Relaxed structures: Pnma Co2Si(101) on Cmcm AgCuS(110)

3 cells of Co2Si(101) on 3 of AgCuS(110), with [1-1-1] along [1-1-2]; the film is strained by +4.8% and −2.8% in the plane and −0.7% along its normal. The learned potential PET-MAD placed the film on the substrate, for up to three pairs of terminations. DFT then relaxed up to 6 Å on each side of the interface, with the rest of the substrate held and the rest of the film rigid, and the same atoms of each slab alone.

The interface (42 Ag, 72 Co, 42 Cu, 42 S and 36 Si atoms), relaxed in r2SCAN+rVV10:
234
Lattice="3.8927 8.1124 0 -7.7853 8.1124 0 0 0 48" pbc="T T F"
Cu -2.858 6.071 6.94
Cu 1.035 6.071 6.94
Cu -2.858 14.183 6.94
S -4.804 6.085 7.652
S -0.912 6.085 7.652
S -4.804 14.198 7.652
Ag 0.077 3.973 8.441
Ag -7.71 8.194 8.438
Ag -3.818 8.194 8.438
Ag 0.075 8.194 8.438
Ag -3.816 12.085 8.441
Ag 0.077 12.085 8.441
S -6.38 10.139 8.978
S -2.487 10.139 8.978
S 1.405 10.139 8.978
Cu -4.96 6.08 9.936
Cu -1.067 6.08 9.936
Cu 2.826 6.08 9.936
Cu -0.531 2.025 10.191
Cu -4.424 10.137 10.191
Cu -0.531 10.137 10.191
S -2.992 6.085 11.054
S 0.901 6.085 11.054
S -2.992 14.197 11.054
Ag -1.821 4.019 11.7
Ag -5.718 8.152 11.697
Ag -1.826 8.152 11.697
Ag 2.067 8.152 11.697
Ag -5.713 12.131 11.7
Ag -1.821 12.131 11.7
S -0.564 2.028 12.428
S -4.457 10.14 12.428
S -0.564 10.141 12.428
Cu -2.971 6.084 13.298
Cu 0.922 6.084 13.298
Cu -2.971 14.197 13.298
Cu -6.387 10.141 13.578
Cu -2.494 10.14 13.578
Cu 1.398 10.14 13.578
S -4.901 6.084 14.448
S -1.009 6.084 14.448
S 2.884 6.084 14.448
Ag -3.727 4.056 15.135
Ag 0.166 4.056 15.135
Ag -7.619 8.112 15.135
Ag -3.727 8.112 15.135
Ag 0.166 8.112 15.135
Ag -3.727 12.169 15.135
S -6.445 10.141 15.823
S -2.552 10.141 15.823
S 1.341 10.14 15.823
Cu -4.959 6.084 16.693
Cu -1.066 6.084 16.693
Cu 2.826 6.084 16.693
Cu -0.59 2.028 16.972
Cu -4.482 10.14 16.972
Cu -0.59 10.14 16.972
S -2.997 6.084 17.842
S 0.896 6.084 17.842
S -2.996 14.197 17.842
Ag -1.822 4.056 18.53
Ag -5.714 8.112 18.53
Ag -1.822 8.112 18.53
Ag 2.071 8.112 18.53
Ag -5.714 12.169 18.53
Ag -1.822 12.169 18.53
S -0.647 2.028 19.218
S -4.54 10.14 19.218
S -0.647 10.14 19.218
Cu -3.054 6.084 20.088
Cu 0.839 6.084 20.088
Cu -3.054 14.197 20.088
Cu -6.47 10.14 20.367
Cu -2.577 10.141 20.367
Cu 1.315 10.141 20.367
S -4.984 6.084 21.237
S -1.092 6.084 21.237
S 2.801 6.084 21.237
Ag -3.81 4.056 21.925
Ag 0.083 4.056 21.925
Ag -7.702 8.112 21.925
Ag -3.81 8.112 21.925
Ag 0.083 8.112 21.925
Ag -3.81 12.169 21.925
S -6.528 10.14 22.613
S -2.635 10.14 22.613
S 1.258 10.141 22.613
Cu -5.042 6.084 23.483
Cu -1.149 6.084 23.483
Cu 2.744 6.084 23.483
Cu -0.673 2.028 23.762
Cu -4.565 10.14 23.762
Cu -0.673 10.14 23.762
S -3.08 6.084 24.632
S 0.813 6.084 24.632
S -3.079 14.197 24.632
Ag -2.043 8.256 24.98
Ag 1.975 8.177 25.233
Ag -5.662 12.22 25.419
Ag -1.748 12.258 25.4
Ag -5.81 7.935 25.748
Ag -1.794 4.308 25.918
S -0.735 2.063 26.032
S -4.617 10.082 25.969
S -0.789 10.128 26.025
Cu -4.103 14.315 26.631
Cu 1.127 6.167 26.869
Cu -2.706 6.602 26.959
Cu -2.773 9.903 27.245
Cu -6.542 10.096 27.189
Cu 1.167 10.14 27.155
S -4.72 5.814 27.255
S -0.73 7.125 27.724
S 2.565 6.107 28.618
Ag -5.093 8.059 28.58
Ag -3.083 4.486 28.661
Ag -0.068 0.214 28.796
Cu -1.018 2.698 28.806
Cu -0.674 10.417 28.831
Ag -2.71 13.935 28.789
S 1.23 3.309 29.004
S -2.57 11.456 28.984
Ag -0.492 5.231 29.214
Ag -2.526 7.92 29.273
Cu -4.618 10.418 29.324
S 1.018 9.068 29.411
Co -5.426 12.753 30.332
Co -0.102 7.48 30.474
Co -2.647 10.111 30.666
Si -1.829 3.654 30.93
Si -4.347 6.383 30.924
Co 2.444 7.022 30.899
Co 2.527 9.53 30.942
Si -6.856 9.138 31.016
Co -2.735 12.52 30.995
Co 0.44 3.243 31.086
Co -3.991 4.197 31.144
Co -6.533 6.955 31.144
Co -0.124 9.81 31.124
Co -4.588 8.642 31.229
Co -2.082 5.925 31.272
Si 0.673 5.655 31.601
Si -1.882 8.301 31.72
Si -4.484 11.055 31.67
Si -4.12 13.807 32.291
Si 1.129 8.388 32.383
Si -1.532 11.126 32.414
Co 3.671 8.171 32.747
Co 1.176 10.836 32.792
Co -1.486 13.557 32.786
Co 1.929 4.248 32.926
Co -0.784 4.47 32.989
Co -0.602 6.936 32.989
Co -3.416 7.177 33.036
Co -3.239 9.627 33.033
Co -5.973 9.897 33.013
Si -0.451 2.267 33.155
Si -3.059 4.959 33.188
Si -5.663 7.679 33.191
Co 1.942 6.645 33.514
Co -3.307 12.079 33.531
Co -0.664 9.37 33.575
Co 1.938 9.104 34.407
Co -0.66 11.813 34.412
Co -3.277 14.504 34.363
Si 0.401 5.419 34.723
Si -2.193 8.124 34.74
Si -4.787 10.833 34.748
Co 0.728 3.207 34.878
Co -1.995 3.437 34.938
Co -1.864 5.916 34.897
Co -4.608 6.134 34.935
Co -4.469 8.618 34.911
Co -7.195 8.831 34.916
Co 0.082 7.622 35.215
Co -2.517 10.332 35.217
Co -5.124 13.03 35.2
Si 2.753 7.34 35.543
Si -2.443 12.763 35.542
Si 0.173 10.063 35.567
Si -0.728 2.065 36.288
Si -3.323 4.769 36.288
Si -5.918 7.473 36.288
Co -0.621 4.495 36.638
Co -3.216 7.199 36.638
Co -5.811 9.903 36.638
Co 1.444 8.697 36.905
Co -1.151 11.401 36.905
Co -3.746 14.105 36.905
Co 1.32 6.208 36.963
Co -1.275 8.912 36.963
Co -3.87 11.617 36.963
Si 1.653 3.992 37.099
Si -0.942 6.696 37.099
Si -3.537 9.4 37.099
Co 0.097 0.314 37.411
Co -2.498 3.018 37.411
Co -5.093 5.722 37.411
Co 0.178 2.738 38.279
Co -2.417 5.442 38.279
Co -5.012 8.147 38.279
Si 2.507 7.189 38.667
Si -0.088 9.893 38.667
Si -2.683 12.597 38.667
Co 0.225 7.673 38.807
Co -2.37 10.377 38.807
Co -4.965 13.082 38.807
Co 0.126 5.159 38.862
Co -2.469 7.863 38.862
Co -5.064 10.567 38.862
Co 2.197 9.411 39.084
Co -0.398 12.115 39.084
Co -2.993 14.819 39.084
Si -1.629 3.641 39.389
Si -4.224 6.345 39.389
Si -6.819 9.05 39.389
Si 1.581 3.944 40.433
Si -1.014 6.648 40.433
Si -3.609 9.352 40.433
Co 1.441 6.263 40.572
Co -1.154 8.967 40.572
Co -3.749 11.671 40.572
Co -0.242 2.344 40.72
Co -2.837 5.048 40.72
Co -5.433 7.752 40.72
Co 3.37 7.982 40.771
Co 0.775 10.686 40.771
Co -1.82 13.39 40.771
Si 1.122 8.482 40.924
Si -1.473 11.186 40.924
Si -4.068 13.89 40.924
Co -0.536 4.584 41.114
Co -3.132 7.288 41.114
Co -5.727 9.992 41.114

The strained slab of Pnma Co2Si(101) alone (72 Co and 36 Si atoms), relaxed in r2SCAN+rVV10:
108
Lattice="3.8927 8.1124 0 -7.7853 8.1124 0 0 0 24" pbc="T T F"
Co 0.051 7.545 6.797
Co -2.544 10.249 6.797
Co -5.139 12.953 6.797
Si -1.632 3.655 6.916
Si -4.227 6.359 6.916
Si -6.822 9.063 6.916
Co -1.297 1.451 7.151
Co -3.892 4.155 7.151
Co -6.487 6.86 7.151
Co 2.334 7.065 7.181
Co -0.261 9.769 7.181
Co -2.856 12.473 7.181
Co 0.623 3.146 7.355
Si 0.485 5.449 7.435
Co -1.972 5.85 7.355
Si -2.11 8.153 7.435
Co -4.567 8.554 7.355
Si -4.706 10.857 7.435
Si 1.129 8.475 8.53
Si -1.466 11.179 8.53
Si -4.061 13.883 8.53
Co 3.757 8.13 8.812
Co 1.162 10.834 8.812
Co -1.433 13.539 8.812
Co 1.95 4.247 9.051
Co -0.744 4.461 9.114
Co -0.645 6.951 9.051
Co -3.339 7.165 9.114
Co -3.24 9.655 9.051
Co -5.934 9.869 9.114
Si -0.434 2.244 9.251
Si -3.029 4.948 9.251
Si -5.624 7.652 9.251
Co 1.915 6.677 9.639
Co -0.68 9.381 9.639
Co -3.275 12.085 9.639
Co 1.978 9.118 10.504
Co -0.617 11.823 10.504
Co -3.212 14.527 10.504
Si 0.43 5.423 10.804
Si -2.165 8.127 10.804
Si -4.761 10.832 10.804
Co 0.759 3.209 10.971
Co -1.97 3.434 11
Co -1.837 5.913 10.971
Co -4.565 6.139 11
Co -4.432 8.617 10.971
Co -7.16 8.843 11
Co 0.104 7.626 11.287
Co -2.492 10.33 11.287
Co -5.087 13.034 11.287
Si 2.783 7.347 11.627
Si 0.188 10.052 11.627
Si -2.407 12.756 11.627
Si -0.697 2.065 12.366
Si -3.292 4.769 12.366
Si -5.888 7.473 12.366
Co -0.591 4.495 12.715
Co -3.186 7.199 12.715
Co -5.781 9.903 12.715
Co 1.35 6.209 13.041
Co 1.474 8.697 12.982
Co -1.245 8.913 13.041
Co -1.121 11.401 12.982
Co -3.84 11.617 13.041
Co -3.716 14.105 12.982
Si 1.683 3.993 13.176
Si -0.912 6.697 13.176
Si -3.507 9.401 13.176
Co 0.127 0.314 13.488
Co -2.468 3.018 13.488
Co -5.063 5.722 13.488
Co 0.208 2.739 14.356
Co -2.387 5.443 14.356
Co -4.982 8.147 14.356
Si 2.538 7.189 14.745
Si -0.058 9.893 14.745
Si -2.653 12.598 14.745
Co 0.156 5.16 14.94
Co 0.255 7.674 14.885
Co -2.439 7.864 14.94
Co -2.34 10.378 14.885
Co -5.034 10.568 14.94
Co -4.935 13.082 14.885
Co 2.227 9.411 15.161
Co -0.368 12.115 15.161
Co -2.963 14.819 15.161
Si -1.599 3.642 15.466
Si -4.194 6.346 15.466
Si -6.789 9.05 15.466
Si 1.612 3.944 16.511
Si -0.983 6.649 16.511
Si -3.579 9.353 16.511
Co 1.471 6.263 16.65
Co -1.124 8.967 16.65
Co -3.719 11.671 16.65
Co -0.212 2.344 16.797
Co -2.807 5.048 16.797
Co -5.402 7.753 16.797
Co 3.4 7.982 16.848
Co 0.805 10.686 16.848
Co -1.79 13.39 16.848
Si 1.152 8.482 17.001
Si -1.443 11.186 17.001
Si -4.038 13.89 17.001
Co -0.506 4.584 17.191
Co -3.101 7.288 17.191
Co -5.697 9.992 17.191

The interface (42 Ag, 72 Co, 42 Cu, 42 S and 36 Si atoms), relaxed in r2SCAN+rVV10:
234
Lattice="3.8927 8.1124 0 -7.7853 8.1124 0 0 0 48" pbc="T T F"
Cu -2.858 6.071 6.652
Cu 1.035 6.071 6.652
Cu -2.858 14.183 6.652
S -4.804 6.085 7.364
S -0.912 6.085 7.364
S -4.804 14.198 7.364
Ag 0.077 3.973 8.153
Ag -7.71 8.194 8.15
Ag -3.818 8.194 8.15
Ag 0.075 8.194 8.15
Ag -3.816 12.085 8.153
Ag 0.077 12.085 8.153
S -6.38 10.139 8.69
S -2.487 10.139 8.69
S 1.405 10.139 8.69
Cu -4.96 6.08 9.648
Cu -1.067 6.08 9.648
Cu 2.826 6.08 9.648
Cu -0.531 2.025 9.903
Cu -4.424 10.137 9.903
Cu -0.531 10.137 9.903
S -2.992 6.085 10.766
S 0.901 6.085 10.766
S -2.992 14.197 10.766
Ag -1.821 4.019 11.412
Ag -5.718 8.152 11.409
Ag -1.826 8.152 11.409
Ag 2.067 8.152 11.409
Ag -5.713 12.131 11.412
Ag -1.821 12.131 11.412
S -0.564 2.028 12.14
S -4.457 10.14 12.14
S -0.564 10.141 12.14
Cu -2.971 6.084 13.01
Cu 0.922 6.084 13.01
Cu -2.971 14.197 13.01
Cu -6.387 10.141 13.289
Cu -2.494 10.14 13.289
Cu 1.398 10.14 13.289
S -4.901 6.084 14.159
S -1.009 6.084 14.159
S 2.884 6.084 14.159
Ag -3.727 4.056 14.847
Ag 0.166 4.056 14.847
Ag -7.619 8.112 14.847
Ag -3.727 8.112 14.847
Ag 0.166 8.112 14.847
Ag -3.727 12.169 14.847
S -6.445 10.141 15.535
S -2.552 10.141 15.535
S 1.341 10.14 15.535
Cu -4.959 6.084 16.405
Cu -1.066 6.084 16.405
Cu 2.826 6.084 16.405
Cu -0.59 2.028 16.684
Cu -4.482 10.14 16.684
Cu -0.59 10.14 16.684
S -2.997 6.084 17.554
S 0.896 6.084 17.554
S -2.996 14.197 17.554
Ag -1.822 4.056 18.242
Ag -5.714 8.112 18.242
Ag -1.822 8.112 18.242
Ag 2.071 8.112 18.242
Ag -5.714 12.169 18.242
Ag -1.822 12.169 18.242
S -0.647 2.028 18.93
S -4.54 10.14 18.93
S -0.647 10.14 18.93
Cu -3.054 6.084 19.8
Cu 0.839 6.084 19.8
Cu -3.054 14.197 19.8
Cu -6.47 10.14 20.079
Cu -2.577 10.141 20.079
Cu 1.315 10.141 20.079
S -4.984 6.084 20.949
S -1.092 6.084 20.949
S 2.801 6.084 20.949
Ag -3.81 4.056 21.637
Ag 0.083 4.056 21.637
Ag -7.702 8.112 21.637
Ag -3.81 8.112 21.637
Ag 0.083 8.112 21.637
Ag -3.81 12.169 21.637
S -6.528 10.14 22.325
S -2.635 10.14 22.325
S 1.258 10.141 22.325
Cu -5.042 6.084 23.195
Cu -1.149 6.084 23.195
Cu 2.744 6.084 23.195
Cu -0.673 2.028 23.474
Cu -4.565 10.14 23.474
Cu -0.673 10.14 23.474
S -3.08 6.084 24.344
S 0.813 6.084 24.344
S -3.079 14.197 24.344
Ag -5.722 8.127 24.92
Ag 2.153 8.147 24.879
Ag -1.898 8.098 25.041
Ag -5.808 12.158 25.083
Ag -1.66 12.25 25.124
Ag -1.703 4.157 25.16
S -0.542 2.083 25.736
S -0.616 10.052 25.726
S -4.626 10.128 25.769
Cu 0.81 6.279 26.55
Cu -3.209 14.679 26.645
Cu -3.125 6.179 26.687
Cu 1.387 10.052 26.785
Cu -2.552 10.219 26.802
Cu -6.434 9.877 27.166
S -5.163 5.703 27.295
S -1.108 5.738 27.412
S 2.6 7.115 27.442
Ag -0.618 8.107 28.195
S -3.458 11.206 28.617
S 0.879 10.493 28.957
Ag -4.231 13.613 28.962
Ag -5.877 7.298 29.122
Cu 2.114 8.477 29.147
Cu -1.429 10.584 29.148
S 0.321 1.725 29.231
Ag -3.702 4.841 29.159
Ag -3.074 7.503 29.336
Ag -0.588 4.444 29.427
Cu -5.231 9.977 29.461
Si -0.403 7.021 30.646
Co 0.028 9.239 30.575
Si -3.125 9.759 30.727
Co -2.946 12.143 30.789
Si -5.594 12.494 30.756
Co 2.257 6.739 30.938
Co -2.444 3.185 31.009
Co -7.413 8.499 31.043
Co 0.619 2.861 31.105
Co -2.124 5.644 31.234
Co -4.842 5.877 31.234
Co -4.701 8.289 31.293
Si -0.726 11.719 31.444
Si -3.211 14.404 31.387
Si 2.046 9.003 31.51
Co 0.461 5.343 31.795
Co -2.045 8.112 31.765
Co -4.707 10.789 31.907
Co 0.477 7.759 32.618
Co -2.171 10.497 32.639
Si -1.115 4.049 32.724
Co -4.704 13.201 32.67
Si -6.278 9.46 32.793
Si -3.604 6.814 32.853
Co 0.439 10.203 32.993
Co -0.704 1.904 33.095
Co -3.331 4.588 33.087
Co -5.921 7.276 33.116
Co 3.072 7.515 33.07
Co -2.164 12.922 33.067
Co 1.179 3.574 33.396
Co -1.37 6.281 33.398
Co -3.979 8.987 33.442
Si 1.316 6.022 33.768
Si -1.272 8.741 33.759
Si -3.86 11.453 33.838
Si 1.732 8.848 34.433
Si -0.864 11.538 34.44
Si -3.476 14.239 34.478
Co -2.102 3.163 34.765
Co -4.676 5.86 34.788
Co -7.274 8.569 34.794
Co -0.153 4.879 35.123
Co 0.001 7.357 35.099
Co -2.735 7.57 35.12
Co -2.578 10.048 35.119
Co -5.351 10.282 35.123
Co -5.215 12.766 35.123
Si 0.169 2.662 35.297
Si -2.42 5.355 35.294
Si -5.016 8.06 35.307
Co 2.551 7.094 35.614
Co -0.027 9.788 35.602
Co -2.626 12.487 35.617
Co -1.339 1.397 36.482
Co -3.934 4.101 36.482
Co -6.529 6.805 36.482
Si 1.038 5.838 36.831
Si -1.557 8.543 36.831
Si -4.152 11.247 36.831
Co 1.367 3.629 36.995
Co -1.365 3.847 37.018
Co -1.229 6.333 36.995
Co -3.96 6.551 37.018
Co -3.824 9.037 36.995
Co -6.555 9.255 37.018
Co 0.72 8.034 37.3
Co -1.875 10.739 37.3
Co -4.47 13.443 37.3
Si 3.418 7.777 37.623
Si 0.823 10.481 37.623
Si -1.772 13.185 37.623
Si -0.093 2.488 38.354
Si -2.688 5.192 38.354
Si -5.283 7.896 38.354
Co 0.016 4.913 38.737
Co -2.579 7.618 38.737
Co -5.174 10.322 38.737
Co 1.994 6.633 39.012
Co 2.072 9.106 38.999
Co -0.601 9.337 39.012
Co -0.523 11.81 38.999
Co -3.196 12.041 39.012
Co -3.118 14.514 38.999
Si -0.308 7.114 39.205
Si -2.903 9.818 39.205
Si -5.498 12.522 39.205
Co -1.905 3.411 39.489
Co -4.5 6.115 39.489
Co -7.095 8.819 39.489
Co 0.799 3.132 40.355
Co -1.796 5.836 40.355
Co -4.391 8.54 40.355
Co 0.775 5.619 40.834
Si 3.125 7.56 40.84
Co 0.909 8.075 40.821
Co -1.82 8.323 40.834
Si 0.53 10.264 40.84
Co -1.686 10.779 40.821
Co -4.415 11.027 40.834
Si -2.065 12.968 40.84
Co -4.281 13.483 40.821
Co -1.031 1.728 41.107
Co -3.627 4.433 41.107
Co -6.222 7.137 41.107
Si -0.906 4.109 41.393
Si -3.501 6.813 41.393
Si -6.096 9.517 41.393

The strained slab of Pnma Co2Si(101) alone (72 Co and 36 Si atoms), relaxed in r2SCAN+rVV10:
108
Lattice="3.8927 8.1124 0 -7.7853 8.1124 0 0 0 24" pbc="T T F"
Si -0.443 7.089 6.658
Si -3.046 9.792 6.658
Si -5.633 12.5 6.654
Co 2.294 6.785 6.946
Co -0.299 9.486 6.948
Co -2.901 12.191 6.947
Co 0.45 2.875 7.209
Co -2.217 3.164 7.232
Co -2.142 5.576 7.208
Co -4.811 5.868 7.232
Co -4.745 8.281 7.208
Co -7.403 8.573 7.232
Si 2.046 9.073 7.164
Si -0.553 11.776 7.167
Si -3.146 14.481 7.165
Co 0.465 5.384 7.682
Co -2.133 8.088 7.679
Co -4.732 10.793 7.681
Co 0.571 7.808 8.571
Co -2.026 10.511 8.568
Co -4.622 13.216 8.569
Si -1.021 4.102 8.844
Si -3.616 6.805 8.844
Si -6.212 9.509 8.847
Co 3.089 7.506 9.044
Co 0.493 10.21 9.045
Co -2.103 12.914 9.045
Co -0.729 1.879 9.054
Co -3.324 4.583 9.055
Co -5.919 7.287 9.056
Co 1.253 3.608 9.316
Co -1.341 6.313 9.315
Co -3.937 9.016 9.314
Si 1.339 6.018 9.682
Si -1.257 8.722 9.678
Si -3.852 11.426 9.679
Si 1.751 8.835 10.419
Si -0.845 11.539 10.418
Si -3.44 14.243 10.419
Co -2.074 3.166 10.751
Co -4.669 5.87 10.751
Co -7.264 8.574 10.752
Co 0.029 7.361 11.038
Co -2.566 10.065 11.037
Co -5.161 12.769 11.038
Co -0.12 4.882 11.057
Co -2.715 7.586 11.056
Co -5.31 10.29 11.057
Si 0.209 2.67 11.229
Si -2.386 5.374 11.229
Si -4.981 8.078 11.229
Co 2.583 7.085 11.572
Co -0.013 9.789 11.572
Co -2.607 12.493 11.572
Co -1.298 1.403 12.426
Co -3.893 4.107 12.426
Co -6.488 6.811 12.426
Si 1.078 5.844 12.775
Si -1.517 8.548 12.775
Si -4.112 11.252 12.775
Co 1.407 3.635 12.938
Co -1.188 6.339 12.938
Co -3.783 9.043 12.938
Co -1.325 3.853 12.961
Co -3.92 6.557 12.961
Co -6.515 9.261 12.961
Co 0.76 8.04 13.244
Co -1.835 10.744 13.244
Co -4.43 13.449 13.244
Si 3.458 7.783 13.566
Si 0.863 10.487 13.566
Si -1.732 13.191 13.566
Si -0.052 2.493 14.298
Si -2.647 5.198 14.298
Si -5.242 7.902 14.298
Co 0.056 4.919 14.681
Co -2.539 7.623 14.681
Co -5.134 10.328 14.681
Co 2.112 9.111 14.942
Co -0.483 11.815 14.942
Co -3.078 14.52 14.942
Co 2.035 6.639 14.956
Co -0.56 9.343 14.956
Co -3.155 12.047 14.956
Si -0.267 7.12 15.149
Si -2.862 9.824 15.149
Si -5.457 12.528 15.149
Co -1.865 3.417 15.433
Co -4.46 6.121 15.433
Co -7.055 8.825 15.433
Co 0.839 3.138 16.299
Co -1.756 5.842 16.299
Co -4.351 8.546 16.299
Co 0.816 5.625 16.778
Si 3.165 7.565 16.784
Co 0.949 8.081 16.765
Co -1.779 8.329 16.778
Si 0.57 10.27 16.784
Co -1.646 10.785 16.765
Co -4.374 11.033 16.778
Si -2.025 12.974 16.784
Co -4.241 13.489 16.765
Co -0.991 1.734 17.051
Co -3.586 4.438 17.051
Co -6.181 7.143 17.051
Si -0.866 4.115 17.337
Si -3.461 6.819 17.337
Si -6.056 9.523 17.337

The interface (42 Ag, 72 Co, 42 Cu, 42 S and 36 Si atoms), relaxed in r2SCAN+rVV10:
234
Lattice="3.8927 8.1124 0 -7.7853 8.1124 0 0 0 50.4" pbc="T T F"
Cu -2.858 6.071 7.676
Cu 1.035 6.071 7.676
Cu -2.858 14.183 7.676
S -4.804 6.085 8.388
S -0.912 6.085 8.388
S -4.804 14.198 8.388
Ag 0.077 3.973 9.177
Ag -7.71 8.194 9.175
Ag -3.818 8.194 9.175
Ag 0.075 8.194 9.175
Ag -3.816 12.085 9.177
Ag 0.077 12.085 9.177
S -6.38 10.139 9.714
S -2.487 10.139 9.714
S 1.405 10.139 9.714
Cu -4.96 6.08 10.672
Cu -1.067 6.08 10.672
Cu 2.826 6.08 10.672
Cu -0.531 2.025 10.927
Cu -4.424 10.137 10.927
Cu -0.531 10.137 10.927
S -2.992 6.085 11.79
S 0.901 6.085 11.79
S -2.992 14.197 11.79
Ag -1.821 4.019 12.436
Ag -5.718 8.152 12.434
Ag -1.826 8.152 12.434
Ag 2.067 8.152 12.434
Ag -5.713 12.131 12.436
Ag -1.821 12.131 12.436
S -0.564 2.028 13.165
S -4.457 10.14 13.165
S -0.564 10.141 13.165
Cu -2.971 6.084 14.035
Cu 0.922 6.084 14.035
Cu -2.971 14.197 14.035
Cu -6.387 10.141 14.314
Cu -2.494 10.14 14.314
Cu 1.398 10.14 14.314
S -4.901 6.084 15.184
S -1.009 6.084 15.184
S 2.884 6.084 15.184
Ag -3.727 4.056 15.872
Ag 0.166 4.056 15.872
Ag -7.619 8.112 15.872
Ag -3.727 8.112 15.872
Ag 0.166 8.112 15.872
Ag -3.727 12.169 15.872
S -6.445 10.141 16.56
S -2.552 10.141 16.56
S 1.341 10.14 16.56
Cu -4.959 6.084 17.43
Cu -1.066 6.084 17.43
Cu 2.826 6.084 17.43
Cu -0.59 2.028 17.709
Cu -4.482 10.14 17.709
Cu -0.59 10.14 17.709
S -2.997 6.084 18.579
S 0.896 6.084 18.579
S -2.996 14.197 18.579
Ag -1.822 4.056 19.267
Ag -5.714 8.112 19.267
Ag -1.822 8.112 19.267
Ag 2.071 8.112 19.267
Ag -5.714 12.169 19.267
Ag -1.822 12.169 19.267
S -0.647 2.028 19.955
S -4.54 10.14 19.955
S -0.647 10.14 19.955
Cu -3.054 6.084 20.825
Cu 0.839 6.084 20.825
Cu -3.054 14.197 20.825
Cu -6.47 10.14 21.104
Cu -2.577 10.141 21.104
Cu 1.315 10.141 21.104
S -4.984 6.084 21.974
S -1.092 6.084 21.974
S 2.801 6.084 21.974
Ag -3.81 4.056 22.662
Ag 0.083 4.056 22.662
Ag -7.702 8.112 22.662
Ag -3.81 8.112 22.662
Ag 0.083 8.112 22.662
Ag -3.81 12.169 22.662
S -6.528 10.14 23.349
S -2.635 10.14 23.349
S 1.258 10.141 23.349
Cu -5.042 6.084 24.219
Cu -1.149 6.084 24.219
Cu 2.744 6.084 24.219
Cu -0.673 2.028 24.498
Cu -4.565 10.14 24.498
Cu -0.673 10.14 24.498
S -3.08 6.084 25.369
S 0.813 6.084 25.369
S -3.079 14.197 25.369
Ag -1.941 8.181 25.916
Ag 2.022 8.152 25.977
Ag -5.765 8.133 26.08
Ag -1.599 4.249 26.224
Ag -1.752 12.279 26.187
Ag -5.64 12.376 26.403
S -0.629 2.051 26.691
S -0.751 10.136 26.746
S -4.587 10.175 26.753
Cu 0.029 6.355 27.476
Cu -2.782 6.318 27.63
Cu -3.053 14.32 27.633
Cu 1.215 10.229 27.714
Cu -2.705 10.258 27.946
Cu -6.58 10.118 27.971
S 2.606 6.744 28.174
S -4.888 6.045 28.451
S -1.251 6.912 29.224
S -1.929 3.221 29.509
Ag -7.105 7.901 29.603
Ag 0.986 8.111 29.687
S -5.881 11.401 29.664
Cu -0.152 10.639 29.766
Ag -4.212 13.247 29.811
Ag 0.315 5.133 30.038
Ag -4.257 7.89 30.001
Ag -3.319 5.211 30.242
S -2.382 10.51 30.157
Cu -0.409 1.945 30.421
Cu -5.748 9.736 31.16
Co -0.679 6.863 31.701
Co -2.952 12.054 31.744
Co 2.191 6.636 31.823
Co -0.416 9.367 31.83
Co -5.819 12.149 31.784
Si -3.255 14.341 31.804
Co -2.36 3.085 31.944
Si 1.862 8.895 31.857
Co -3.2 9.498 31.854
Si -0.723 11.643 31.919
Co -4.963 5.72 32.211
Co -7.628 8.412 32.178
Si -2.29 5.457 32.544
Si -4.877 8.025 32.494
Si 0.248 2.706 32.573
Si 0.678 5.492 33.071
Si -4.432 10.927 33.146
Si -1.892 8.192 33.161
Co 0.694 7.898 33.518
Co -4.423 13.286 33.498
Co -1.844 10.615 33.566
Co -1.04 4.033 33.836
Co -6.177 9.428 33.811
Co -1.235 1.562 33.899
Co -3.735 4.241 33.918
Co -3.597 6.718 33.898
Co -6.388 6.96 33.894
Si 2.995 7.418 33.993
Si 0.429 10.138 33.961
Si -2.156 12.837 34.02
Co 1.515 3.746 34.33
Co -1.066 6.442 34.336
Co -3.684 9.142 34.342
Co 1.496 6.17 35.168
Co -1.061 8.877 35.206
Co -3.678 11.589 35.209
Si 0.009 2.511 35.561
Si -2.565 5.219 35.593
Si -5.184 7.917 35.575
Co -2.291 2.979 35.733
Co -4.872 5.687 35.741
Co -7.477 8.397 35.715
Co 1.465 8.598 35.741
Co -3.735 14.019 35.732
Co -1.127 11.315 35.759
Co -0.319 4.706 36.038
Co -5.519 10.116 36.03
Co -2.913 7.424 36.056
Si -0.244 7.128 36.373
Si -2.836 9.839 36.366
Si -5.445 12.544 36.364
Si 2.754 7.248 37.108
Si 0.159 9.952 37.108
Si -2.437 12.656 37.108
Co -1.051 1.559 37.446
Co -3.646 4.263 37.446
Co -6.241 6.967 37.446
Co 1.041 5.773 37.734
Co -1.554 8.477 37.734
Co -4.149 11.181 37.734
Co 0.903 3.283 37.761
Co -1.692 5.987 37.761
Co -4.287 8.691 37.761
Si -1.373 3.764 37.913
Si -3.968 6.468 37.913
Si -6.563 9.172 37.913
Co 1.001 8.209 38.277
Co -1.594 10.913 38.277
Co -4.189 13.617 38.277
Co 3.602 7.913 39.11
Co 1.007 10.617 39.11
Co -1.588 13.321 39.11
Si -0.511 6.957 39.488
Si -3.106 9.662 39.488
Si -5.701 12.366 39.488
Co -0.298 2.255 39.62
Co -0.177 4.744 39.624
Co -2.893 4.959 39.62
Co -2.772 7.448 39.624
Co -5.488 7.663 39.62
Co -5.367 10.152 39.624
Co 1.757 6.462 39.947
Co -0.838 9.166 39.947
Co -3.433 11.87 39.947
Si 1.86 8.875 40.31
Si -0.735 11.579 40.31
Si -3.33 14.283 40.31
Si -1.682 3.534 40.901
Si -4.277 6.238 40.901
Si -6.872 8.942 40.901
Co 1.017 3.288 41.398
Co -1.578 5.992 41.398
Co -4.173 8.696 41.398
Co 3.136 7.5 41.625
Co 0.362 7.719 41.586
Co 0.541 10.204 41.625
Co -2.234 10.423 41.586
Co -2.054 12.909 41.625
Co -4.829 13.127 41.586
Si 0.711 5.508 41.82
Si -1.884 8.212 41.82
Si -4.479 10.916 41.82
Co -0.804 1.801 42.038
Co -3.399 4.505 42.038
Co -5.994 7.21 42.038
Co -0.831 4.16 42.781
Co -3.426 6.864 42.781
Co -6.021 9.569 42.781
